Relaxed structures from a DFT study of these cases:
- a bilayer of α-In2Se3 (fourfold side up) on α-In2Se3 (fourfold side down) in AbBcA BaCcB stacking; under a vertical pressure of 1 GPa, sites lettered from the bottom, anions in capitals
- a bilayer of α-In2Se3 (fourfold side up) on α-In2Se3 (fourfold side down) midway between AbBcA BaCcB and AbBcA CbAaC stacking; under a vertical pressure of 1 GPa, sites lettered from the bottom, anions in capitals
- a bilayer of α-In2Se3 (fourfold side up) on α-In2Se3 (fourfold side down) in AbBcA AcBbA stacking; under a vertical pressure of 1 GPa, sites lettered from the bottom, anions in capitals
- a bilayer of α-In2Se3 (fourfold side up) on α-In2Se3 (fourfold side down) sliding from AbBcA BaCcB to AbBcA CbAaC stacking; under a vertical pressure of 1 GPa, sites lettered from the bottom, anions in capitals
- a bilayer of α-In2Se3 (fourfold side up) on α-In2Se3 (fourfold side down) with its upper layer shifted 5/12 of the cell's long diagonal from AbBcA AcBbA stacking; under a vertical pressure of 1 GPa, sites lettered from the bottom, anions in capitals

They can include metastable forms, forms that only their symmetry keeps from distorting, and reference structures, such as a clean host or a free molecule. Many lattices were held, and may come from another functional.

A free-standing sheet (4 In and 6 Se atoms), relaxed in r2SCAN+rVV10 under a vertical pressure of 1 GPa:
10
Lattice="3.4881 -2.0138 0 3.4881 2.0138 0 0 0 31" pbc="T T F"
Se 0 0 6.951
In 2.325 0 8.183
Se 2.325 0 10.685
In 4.651 0 12.358
Se 0 0 13.666
Se 0 0 17.334
In 4.651 0 18.642
Se 2.325 0 20.315
In 2.325 0 22.817
Se 0 0 24.049

A free-standing sheet (4 In and 6 Se atoms), relaxed in r2SCAN+rVV10 with the layers' lateral shift held under a vertical pressure of 1 GPa:
10
Lattice="3.4881 -2.0138 0 3.4881 2.0138 0 0 0 31" pbc="T T F"
Se 0.072 0 7.395
In 2.402 0 8.626
Se 2.3 0 11.127
In 4.592 0 12.8
Se 6.912 0 14.107
Se 2.164 0 17.011
In 6.863 0 18.305
Se 4.038 0 20.179
In 2.177 0 22.088
Se 6.849 0 23.362

A free-standing sheet (4 In and 6 Se atoms), relaxed in r2SCAN+rVV10 under a vertical pressure of 1 GPa:
10
Lattice="3.4881 -2.0138 0 3.4881 2.0138 0 0 0 31" pbc="T T F"
Se 0 0 7.338
In 2.325 0 8.57
Se 2.325 0 11.072
In 4.651 0 12.745
Se 0 0 14.051
Se 2.325 0 16.949
In 0 0 18.256
Se 4.651 0 19.927
In 4.651 0 22.43
Se 2.325 0 23.662

A free-standing sheet (4 In and 6 Se atoms), relaxed in r2SCAN+rVV10 with the layers' lateral shift held under a vertical pressure of 1 GPa:
10
Lattice="3.4881 -2.0138 0 3.4881 2.0138 0 0 0 31" pbc="T T F"
Se 6.844 0 7.32
In 2.186 0 8.552
Se 2.379 0 11.047
In 4.757 0 12.723
Se 0.112 0 14.03
Se 2.839 0 16.969
In 0.515 0 18.277
Se 5.202 0 19.95
In 5.316 0 22.45
Se 2.987 0 23.682

A free-standing sheet (4 In and 6 Se atoms), relaxed in r2SCAN+rVV10 with the layers' lateral shift held under a vertical pressure of 1 GPa:
10
Lattice="3.4881 -2.0138 0 3.4881 2.0138 0 0 0 31" pbc="T T F"
Se 6.951 0 7.272
In 2.298 0 8.504
Se 2.334 0 11.007
In 4.67 0 12.679
Se 0.025 0 13.987
Se 3.513 0 17.013
In 1.182 0 18.321
Se 5.822 0 19.993
In 5.787 0 22.496
Se 3.462 0 23.728

A free-standing sheet (4 In and 6 Se atoms), relaxed in rev-vdW-DF2 under a vertical pressure of 1 GPa:
10
Lattice="3.5131 -2.0283 0 3.5131 2.0283 0 0 0 31" pbc="T T F"
Se 0 0 6.919
In 2.342 0 8.172
Se 2.342 0 10.703
In 4.684 0 12.371
Se 0 0 13.704
Se 0 0 17.296
In 4.684 0 18.629
Se 2.342 0 20.297
In 2.342 0 22.828
Se 0 0 24.081

A free-standing sheet (4 In and 6 Se atoms), relaxed in rev-vdW-DF2 with the layers' lateral shift held under a vertical pressure of 1 GPa:
10
Lattice="3.5131 -2.0283 0 3.5131 2.0283 0 0 0 31" pbc="T T F"
Se 0.079 0 7.398
In 2.425 0 8.651
Se 2.314 0 11.18
In 4.621 0 12.848
Se 6.957 0 14.18
Se 2.188 0 16.942
In 6.919 0 18.262
Se 4.079 0 20.144
In 2.178 0 22.049
Se 6.885 0 23.345

A free-standing sheet (4 In and 6 Se atoms), relaxed in rev-vdW-DF2 under a vertical pressure of 1 GPa:
10
Lattice="3.5131 -2.0283 0 3.5131 2.0283 0 0 0 31" pbc="T T F"
Se 0 0 7.332
In 2.342 0 8.585
Se 2.342 0 11.116
In 4.684 0 12.783
Se 0 0 14.115
Se 2.342 0 16.882
In 0 0 18.219
Se 4.684 0 19.883
In 4.684 0 22.416
Se 2.342 0 23.669

A free-standing sheet (4 In and 6 Se atoms), relaxed in rev-vdW-DF2 with the layers' lateral shift held under a vertical pressure of 1 GPa:
10
Lattice="3.5131 -2.0283 0 3.5131 2.0283 0 0 0 31" pbc="T T F"
Se 6.862 0 7.319
In 2.17 0 8.572
Se 2.411 0 11.093
In 4.815 0 12.764
Se 0.136 0 14.097
Se 2.855 0 16.9
In 0.516 0 18.236
Se 5.238 0 19.902
In 5.358 0 22.432
Se 3.012 0 23.685

A free-standing sheet (4 In and 6 Se atoms), relaxed in rev-vdW-DF2 with the layers' lateral shift held under a vertical pressure of 1 GPa:
10
Lattice="3.5131 -2.0283 0 3.5131 2.0283 0 0 0 31" pbc="T T F"
Se 6.978 0 7.278
In 2.292 0 8.53
Se 2.361 0 11.061
In 4.721 0 12.727
Se 0.043 0 14.061
Se 3.556 0 16.939
In 1.207 0 18.273
Se 5.874 0 19.939
In 5.805 0 22.47
Se 3.465 0 23.722

A free-standing sheet (4 In and 6 Se atoms), relaxed in optB86b-vdW under a vertical pressure of 1 GPa:
10
Lattice="3.505 -2.0236 0 3.505 2.0236 0 0 0 31" pbc="T T F"
Se 0 0 6.918
In 2.337 0 8.175
Se 2.337 0 10.703
In 4.673 0 12.372
Se 0 0 13.706
Se 0 0 17.294
In 4.673 0 18.628
Se 2.337 0 20.297
In 2.337 0 22.825
Se 0 0 24.082

A free-standing sheet (4 In and 6 Se atoms), relaxed in optB86b-vdW with the layers' lateral shift held under a vertical pressure of 1 GPa:
10
Lattice="3.505 -2.0236 0 3.505 2.0236 0 0 0 31" pbc="T T F"
Se 0.078 0 7.394
In 2.419 0 8.65
Se 2.307 0 11.177
In 4.611 0 12.845
Se 6.942 0 14.179
Se 2.187 0 16.946
In 6.904 0 18.268
Se 4.079 0 20.148
In 2.167 0 22.046
Se 6.862 0 23.346

A free-standing sheet (4 In and 6 Se atoms), relaxed in optB86b-vdW under a vertical pressure of 1 GPa:
10
Lattice="3.505 -2.0236 0 3.505 2.0236 0 0 0 31" pbc="T T F"
Se 0 0 7.329
In 2.337 0 8.585
Se 2.337 0 11.114
In 4.673 0 12.781
Se 0 0 14.114
Se 2.337 0 16.883
In 0 0 18.221
Se 4.673 0 19.886
In 4.673 0 22.415
Se 2.337 0 23.672

A free-standing sheet (4 In and 6 Se atoms), relaxed in optB86b-vdW with the layers' lateral shift held under a vertical pressure of 1 GPa:
10
Lattice="3.505 -2.0236 0 3.505 2.0236 0 0 0 31" pbc="T T F"
Se 6.824 0 7.318
In 2.141 0 8.575
Se 2.421 0 11.089
In 4.821 0 12.762
Se 0.15 0 14.096
Se 2.846 0 16.9
In 0.512 0 18.238
Se 5.223 0 19.904
In 5.351 0 22.431
Se 3.01 0 23.688

A free-standing sheet (4 In and 6 Se atoms), relaxed in optB86b-vdW with the layers' lateral shift held under a vertical pressure of 1 GPa:
10
Lattice="3.505 -2.0236 0 3.505 2.0236 0 0 0 31" pbc="T T F"
Se 6.961 0 7.269
In 2.285 0 8.525
Se 2.357 0 11.054
In 4.711 0 12.72
Se 0.043 0 14.056
Se 3.548 0 16.944
In 1.206 0 18.28
Se 5.862 0 19.946
In 5.79 0 22.475
Se 3.456 0 23.731

A free-standing sheet (4 In and 6 Se atoms), relaxed in LDA under a vertical pressure of 1 GPa:
10
Lattice="3.4482 -1.9908 0 3.4482 1.9908 0 0 0 31" pbc="T T F"
Se 0 0 7.072
In 2.299 0 8.305
Se 2.299 0 10.797
In 4.598 0 12.429
Se 0 0 13.743
Se 0 0 17.257
In 4.598 0 18.571
Se 2.299 0 20.203
In 2.299 0 22.695
Se 0 0 23.928

A free-standing sheet (4 In and 6 Se atoms), relaxed in LDA with the layers' lateral shift held under a vertical pressure of 1 GPa:
10
Lattice="3.4482 -1.9908 0 3.4482 1.9908 0 0 0 31" pbc="T T F"
Se 0.073 0 7.569
In 2.374 0 8.802
Se 2.273 0 11.292
In 4.54 0 12.924
Se 6.832 0 14.241
Se 2.165 0 16.888
In 6.805 0 18.192
Se 4.025 0 20.038
In 2.113 0 21.888
Se 6.731 0 23.165

A free-standing sheet (4 In and 6 Se atoms), relaxed in LDA under a vertical pressure of 1 GPa:
10
Lattice="3.4482 -1.9908 0 3.4482 1.9908 0 0 0 31" pbc="T T F"
Se 0 0 7.499
In 2.299 0 8.732
Se 2.299 0 11.224
In 4.598 0 12.855
Se 0 0 14.172
Se 2.299 0 16.825
In 0 0 18.147
Se 4.598 0 19.775
In 4.598 0 22.269
Se 2.299 0 23.502

A free-standing sheet (4 In and 6 Se atoms), relaxed in LDA with the layers' lateral shift held under a vertical pressure of 1 GPa:
10
Lattice="3.4482 -1.9908 0 3.4482 1.9908 0 0 0 31" pbc="T T F"
Se 6.748 0 7.484
In 2.144 0 8.718
Se 2.362 0 11.201
In 4.714 0 12.835
Se 0.123 0 14.152
Se 2.814 0 16.845
In 0.519 0 18.165
Se 5.146 0 19.794
In 5.244 0 22.286
Se 2.943 0 23.519

A free-standing sheet (4 In and 6 Se atoms), relaxed in LDA with the layers' lateral shift held under a vertical pressure of 1 GPa:
10
Lattice="3.4482 -1.9908 0 3.4482 1.9908 0 0 0 31" pbc="T T F"
Se 6.851 0 7.43
In 2.251 0 8.663
Se 2.317 0 11.156
In 4.632 0 12.786
Se 0.041 0 14.105
Se 3.489 0 16.895
In 1.183 0 18.214
Se 5.766 0 19.844
In 5.699 0 22.337
Se 3.402 0 23.57

A free-standing sheet (4 In and 6 Se atoms), relaxed in r2SCAN+rVV10 with the layers' lateral shift held under a vertical pressure of 1 GPa:
10
Lattice="3.4881 -2.0138 0 3.4881 2.0138 0 0 0 31" pbc="T T F"
Se 3.475 1.85 7.258
In 2.311 -0.173 8.49
Se 2.325 0.061 10.982
In 4.661 0.135 12.66
Se 3.505 -1.873 13.967
Se 3.505 0.362 17.033
In 1.173 0.368 18.34
Se 5.813 0.443 20.018
In 5.799 0.676 22.51
Se 3.475 0.667 23.742
